Relaxed structures: amorphous Co30Fe28B27Nb15

A learned potential made each cell by melting and quenching, and DFT then relaxed it at 0 K.

A cell of the glass, with its volume free (27 B, 30 Co, 28 Fe and 15 Nb atoms), relaxed in r2SCAN:
100
Lattice="10.2047 0 0 0 10.2047 0 0 0 10.2047" pbc="T T T"
Nb 4.082 0.715 0.132
Fe 4.068 5.58 0.145
Nb 2.786 3.255 0.179
Co 1.146 1.412 0.323
Co 7.867 7.349 0.374
Fe 5.826 9.047 0.372
B 9.129 2.855 0.619
Co 9.02 4.931 0.685
Co 1.205 5.617 0.657
Fe 2.297 9.33 0.664
Fe 6.495 4.793 0.81
B 5.976 6.946 0.994
Fe 4.016 7.743 1.066
Co 7.842 9.826 1.077
Fe 7.138 1.924 1.278
B 9.652 6.773 1.338
B 4.681 3.923 1.647
Co 0.556 3.454 1.732
B 0.858 10.196 1.816
Co 9.561 1.344 1.934
B 2.561 6.362 1.941
B 6.017 0.295 2.072
B 9.497 9.527 2.142
Co 4.815 1.978 2.243
Co 0.859 7.959 2.17
Fe 2.701 4.355 2.329
Co 8.203 3.619 2.414
Fe 7.675 6.169 2.471
Co 4.197 9.78 2.504
Fe 6.406 8.401 2.574
B 6.099 3.68 2.66
B 2.099 9.532 2.811
Nb 4.99 5.993 2.862
Nb 2.25 1.662 2.972
Fe 3.048 7.814 3.172
Co 8.807 8.051 3.225
Nb 0.062 5.493 3.273
Fe 7.949 0.386 3.404
Fe 9.66 2.54 3.897
Fe 0.28 10.087 3.883
Co 6.651 2.233 4.007
Co 4.341 3.644 3.963
Fe 2.558 5.75 4.095
B 4.852 8.324 4.052
B 4.518 1.453 4.216
Co 5.855 10.047 4.401
Fe 1.04 7.795 4.544
Co 1.627 3.615 4.556
Nb 7.413 4.613 4.702
Fe 6.611 7.231 4.719
Nb 3.027 9.75 4.926
B 5.084 5.274 5.045
Co 9.053 6.623 5.331
Co 3.939 7.056 5.36
B 8.253 2.237 5.492
Nb 8.534 9.154 5.68
Fe 3.199 2.137 5.787
B 0.793 9.437 5.814
B 4.765 0.789 5.916
Co 9.762 3.733 5.93
Nb 0.705 1.49 6.065
Fe 5.465 3.198 6.111
Co 3.482 4.649 6.08
Nb 1.133 5.764 6.344
Co 6.751 1.12 6.366
B 0.2 7.941 6.404
Nb 5.42 8.727 6.608
Co 5.909 5.917 6.705
B 1.806 3.519 6.774
B 8.989 5.303 6.829
B 7.448 7.331 6.778
Co 2.175 8.138 6.869
Co 7.655 3.759 7.032
Fe 3.145 0 7.535
Fe 8.648 1.587 7.543
B 3.602 3.307 7.532
Fe 3.743 6.47 7.666
Co 0.075 9.67 7.746
Fe 9.337 7.136 7.833
Fe 4.72 1.624 7.874
B 6.497 2.523 8.043
Fe 2.175 2.122 8.28
Fe 5.219 4.378 8.365
Co 2.433 4.696 8.425
B 0.334 1.366 8.502
Nb 7.661 9.105 8.474
Nb 0.002 3.797 8.65
Nb 7.679 5.638 8.696
B 1.751 8.864 8.749
B 5.293 9.731 8.685
B 1.655 0.297 9.022
Fe 1.597 6.849 8.962
Fe 3.712 8.409 9.013
Fe 5.696 7.144 9.07
Co 6.598 0.966 9.258
Co 7.687 3.227 9.478
Co 9.003 1.077 9.73
B 9.761 6.436 9.755
Co 5.314 2.908 10.141
Nb 10.061 8.8 10.161

A cell of the glass, with its volume free (27 B, 30 Co, 28 Fe and 15 Nb atoms), relaxed in r2SCAN:
100
Lattice="10.1875 0 0 0 10.1875 0 0 0 10.1875" pbc="T T T"
Co 0.342 2.643 0.138
Co 5.925 0.039 0.226
Nb 1.815 7.812 0.177
B 3.877 6.061 0.313
Fe 4.699 8.158 0.419
Fe 0.435 5.163 0.464
Co 8.496 1.343 0.595
Fe 2.584 3.597 0.622
Fe 0.669 0.124 0.735
Nb 8.199 3.87 0.655
B 6.404 2.252 0.794
Co 9.407 8.368 0.932
B 7.833 9.696 0.893
Co 5.029 3.969 1.067
Fe 3.198 10.051 1.07
Co 8.359 6.199 1.686
B 0.181 6.847 1.832
B 10.059 1.595 1.959
Fe 4.658 1.783 2.065
B 6.579 5.02 2.108
Co 4.963 6.191 2.07
B 4.93 9.766 2.143
Fe 2.087 1.82 2.182
Nb 2.449 5.67 2.23
Nb 6.72 8.168 2.258
Fe 6.753 0.702 2.391
B 6.652 3 2.388
B 9.983 5.226 2.397
Co 0.415 3.386 2.593
B 3.413 3.494 2.57
Co 3.747 8.113 2.636
Fe 9.047 10.022 2.576
B 9.11 7.993 2.891
Nb 1.319 8.689 2.873
Fe 8.565 1.938 3.429
Co 5.134 4.092 3.495
Co 3.39 0.281 3.573
Nb 8.183 4.297 3.716
Fe 0.704 0.855 3.859
B 0.596 4.845 3.922
Co 6.763 6.239 3.877
Co 9.763 6.546 3.94
B 3.73 2.374 3.981
Fe 5.274 9.146 4.222
Co 2.395 4.026 4.376
Co 1.91 6.73 4.532
B 8.047 7.736 4.476
Co 7.501 9.762 4.542
Nb 6.177 2.014 4.634
B 3.269 8.368 4.554
Nb 4.442 6.274 4.734
Co 9.763 8.919 4.713
B 9.207 0.631 4.96
B 6.254 4.448 5.336
Co 1.904 9.432 5.415
Fe 2.228 1.767 5.468
Fe 0.018 2.721 5.45
Fe 4.289 0.841 5.776
Fe 4.24 3.59 5.826
Co 0.525 5.122 5.856
Fe 6.202 7.613 5.934
B 6.127 9.904 6.034
Co 8.062 3.417 6.115
Nb 8.273 5.909 6.145
B 2.704 7.534 6.178
Fe 0.369 7.493 6.413
Co 4.212 8.863 6.44
Fe 7.922 1.108 6.45
Co 2.833 5.44 6.479
B 2.036 3.592 6.586
Fe 0.136 0.261 6.797
Nb 8.222 8.635 6.907
Co 5.594 5.384 7.048
B 2.401 0.325 7.096
Fe 6.031 2.94 7.399
Fe 3.61 1.985 7.635
Co 2.049 8.655 7.728
Co 5.93 0.667 7.806
Fe 1.259 2.055 7.855
B 6.937 6.782 7.879
Nb 0.146 4.192 8.145
Fe 1.455 6.369 8.221
Co 8.822 2.247 8.314
Fe 7.559 4.54 8.293
Nb 3.966 7.02 8.257
Co 5.88 8.586 8.258
Nb 3.807 4.254 8.594
B 1.486 0.042 8.796
Co 10.075 8.913 8.771
Fe 3.803 9.886 8.807
Fe 8.099 0.048 8.913
B 10.129 0.908 9.115
Nb 9.096 6.512 9.057
B 7.001 2.063 9.318
B 6.101 3.611 9.543
Co 4.8 1.991 9.658
Co 2.452 1.522 9.809
Fe 7.456 8.135 9.786
B 2.327 5.578 9.931
Nb 6.184 5.935 9.984

A cell of the glass, with its volume free (27 B, 30 Co, 28 Fe and 15 Nb atoms), relaxed in r2SCAN:
100
Lattice="10.2072 0 0 0 10.2072 0 0 0 10.2072" pbc="T T T"
Fe 0.696 5.898 0.101
Co 0.746 1.423 0.299
B 2.93 5.794 0.275
Fe 8.461 7.541 0.326
B 0.381 8.295 0.358
Fe 6.761 2.94 0.489
Nb 5.363 0.564 0.862
Co 6.593 5.765 0.996
Co 2.194 7.554 1.071
Co 9.072 2.588 1.229
Nb 4.583 4.032 1.178
Fe 9.023 5.128 1.531
Nb 8.856 9.885 1.492
Co 3.034 1.58 1.597
Fe 0.894 3.671 1.553
Co 4.363 6.58 1.612
Co 6.285 8.287 1.561
Fe 1.262 9.669 1.791
B 7.417 1.71 1.863
Co 3.651 9.039 2.054
Co 2.242 5.419 2.246
B 7.816 6.932 2.18
Fe 10.159 7.35 2.197
B 2.71 3.308 2.567
Co 5.368 2.23 2.743
Co 6.941 0.274 2.994
B 4.109 0.554 3.013
B 1.875 8.074 3.008
B 9.702 3.579 3.067
Nb 7.227 3.939 3.121
B 0.201 5.232 3.054
B 4.912 7.808 3.116
Nb 0.904 1.53 3.218
B 5.274 9.457 3.175
Fe 5.999 6.153 3.404
Fe 8.698 1.885 3.652
Fe 4.127 4.485 3.817
Co 8.7 6.457 3.843
Fe 0.03 9.211 3.85
Co 3.399 6.742 3.94
Fe 3.404 2.085 4.044
Nb 7.325 8.431 4.119
Fe 1.568 4.033 4.174
B 6.701 1.827 4.292
Nb 2.831 9.456 4.636
Nb 0.903 6.787 4.707
Co 5.329 0.381 4.853
Fe 9.341 4.574 4.884
B 5.96 4.674 4.934
B 9.626 0.692 5.073
Co 5.039 7.943 5.139
Co 7.753 0.451 5.296
B 2.019 1.826 5.385
Co 5.24 2.844 5.361
B 2.663 5.413 5.458
Fe 0.115 2.602 5.569
Fe 7.01 6.239 5.7
B 9.095 6.605 5.911
Nb 7.625 3.216 6.024
Co 1.006 0.321 6.087
Fe 3.039 3.506 6.098
Co 9.323 8.807 6.078
Co 4.599 5.42 6.151
Fe 2.9 7.328 6.349
B 1.188 8.599 6.336
Fe 3.744 1.199 6.443
Co 6.683 8.939 6.512
B 4.67 9.533 6.475
Co 0.844 4.577 6.621
Co 9.086 1.24 7.139
Fe 6.424 1.019 7.171
Co 8.864 5.063 7.274
Fe 0.452 6.921 7.339
B 9.683 3.163 7.534
Fe 2.748 9.401 7.549
B 8.096 9.794 7.646
Nb 5.019 7.541 7.743
Co 6.408 5.227 7.761
Nb 1.673 2.042 7.94
Nb 8.046 7.414 7.937
Nb 2.685 5.263 8.082
Nb 4.752 3.069 8.352
Co 7.746 3.048 8.517
Co 4.506 0.354 8.6
Nb 0.081 9.616 8.618
B 9.721 1.96 8.935
Fe 2.117 7.594 8.974
B 6.273 1.526 9.174
B 10.034 7.401 9.192
Co 6.669 9.304 9.236
Co 0.062 3.868 9.364
Fe 8.205 5.236 9.53
Co 4.705 5.826 9.51
Fe 8.171 0.848 9.575
B 6.173 4.492 9.592
B 3.378 1.788 9.83
B 6.347 7.273 9.79
Fe 2.572 10.01 10.024
Fe 2.477 3.648 10.09
Fe 4.362 8.324 10.066

A cell of the glass, with its volume free (27 B, 30 Co, 28 Fe and 15 Nb atoms), relaxed in r2SCAN:
100
Lattice="10.2241 0 0 0 10.2241 0 0 0 10.2241" pbc="T T T"
Fe 8.194 5.817 0.238
Co 0.747 1.734 0.444
B 3.404 5.246 0.354
Nb 0.809 5.895 0.404
Nb 7.182 8.26 0.504
B 5.844 2.106 0.6
Fe 5.282 6.219 0.673
Nb 3.417 1.536 0.757
Co 2.219 3.71 0.881
Co 4.701 3.716 0.947
Nb 3.793 8.701 1.114
Fe 7.838 1.546 1.16
Fe 9.498 3.488 1.222
Co 9.571 10.038 1.177
Co 5.703 0.084 1.253
B 6.966 6.114 1.991
Co 2.945 6.288 1.987
Fe 9.804 7.963 1.993
Co 1.629 10.168 1.995
Co 7.125 3.971 2.125
B 1.747 2.064 2.295
Fe 9.051 5.746 2.454
Fe 5.689 7.646 2.593
Fe 9.861 1.583 2.652
B 3.341 3.123 2.664
B 0.922 6.11 2.717
Fe 1.086 4.086 2.837
B 7.79 7.482 2.752
Nb 5.525 1.983 2.957
Fe 1.638 7.865 3.15
Nb 7.809 9.882 3.12
Nb 4.956 5.024 3.155
B 7.843 2.078 3.349
Co 3.212 1.119 3.432
B 3.739 7.672 3.451
B 2.89 9.396 3.489
Fe 9.036 3.743 3.716
B 6.871 7.984 4.194
Nb 5.093 9.647 4.216
Co 1.229 2.179 4.301
Fe 7.298 5.895 4.256
Fe 9.076 7.928 4.374
Nb 0.609 9.834 4.425
Co 10.149 5.662 4.53
Nb 2.577 5.564 4.565
Fe 6.774 3.453 4.7
Fe 3.838 3.157 4.82
Co 7.008 1.046 5.124
Fe 9.193 1.824 5.118
Fe 5.127 7.181 5.13
B 0.296 3.743 5.261
Co 2.887 8.302 5.25
B 8.688 9.922 5.362
B 5.136 1.679 5.478
Co 0.876 7.337 5.764
Nb 3.006 0.604 6.009
Co 8.556 4.331 6.029
Fe 5.264 4.96 5.971
Fe 7.083 8.737 6.098
B 6.708 6.567 6.302
Fe 8.815 6.603 6.306
B 4.475 8.784 6.332
Co 1.831 2.965 6.398
B 3.317 4.375 6.554
B 1.456 9.089 6.655
Co 0.503 0.68 6.828
Fe 1.01 5.164 6.791
Fe 3.27 6.538 6.944
Co 9.61 8.829 6.883
Fe 5.582 0.195 7.025
Fe 8.226 0.648 7.246
Co 9.771 2.814 7.172
Co 4.168 2.577 7.28
Nb 6.665 2.734 7.293
Co 7.05 5.338 7.762
Fe 3.083 8.905 7.917
B 2.626 3.684 8.08
Fe 1.173 7.302 8.14
B 8.399 3.972 8.195
Nb 5.425 7.698 8.152
Co 9.551 5.632 8.324
Fe 8.073 7.612 8.28
B 7.01 9.43 8.403
Co 2.165 1.585 8.452
B 0.184 1.358 8.723
Nb 4.674 4.762 8.688
Fe 4.211 0.519 8.925
Co 0.851 3.588 9.071
B 5.138 2.496 9.222
B 2.367 4.953 9.186
Co 6.667 1.042 9.28
Co 8.812 2.322 9.305
Co 8.893 10.045 9.261
B 6.58 6.241 9.375
Co 3.109 6.979 9.572
B 5.641 9.513 9.574
B 9.28 4.274 9.673
Nb 1.365 9.6 9.712
Co 9.76 7.847 9.781
Co 6.882 3.732 9.858
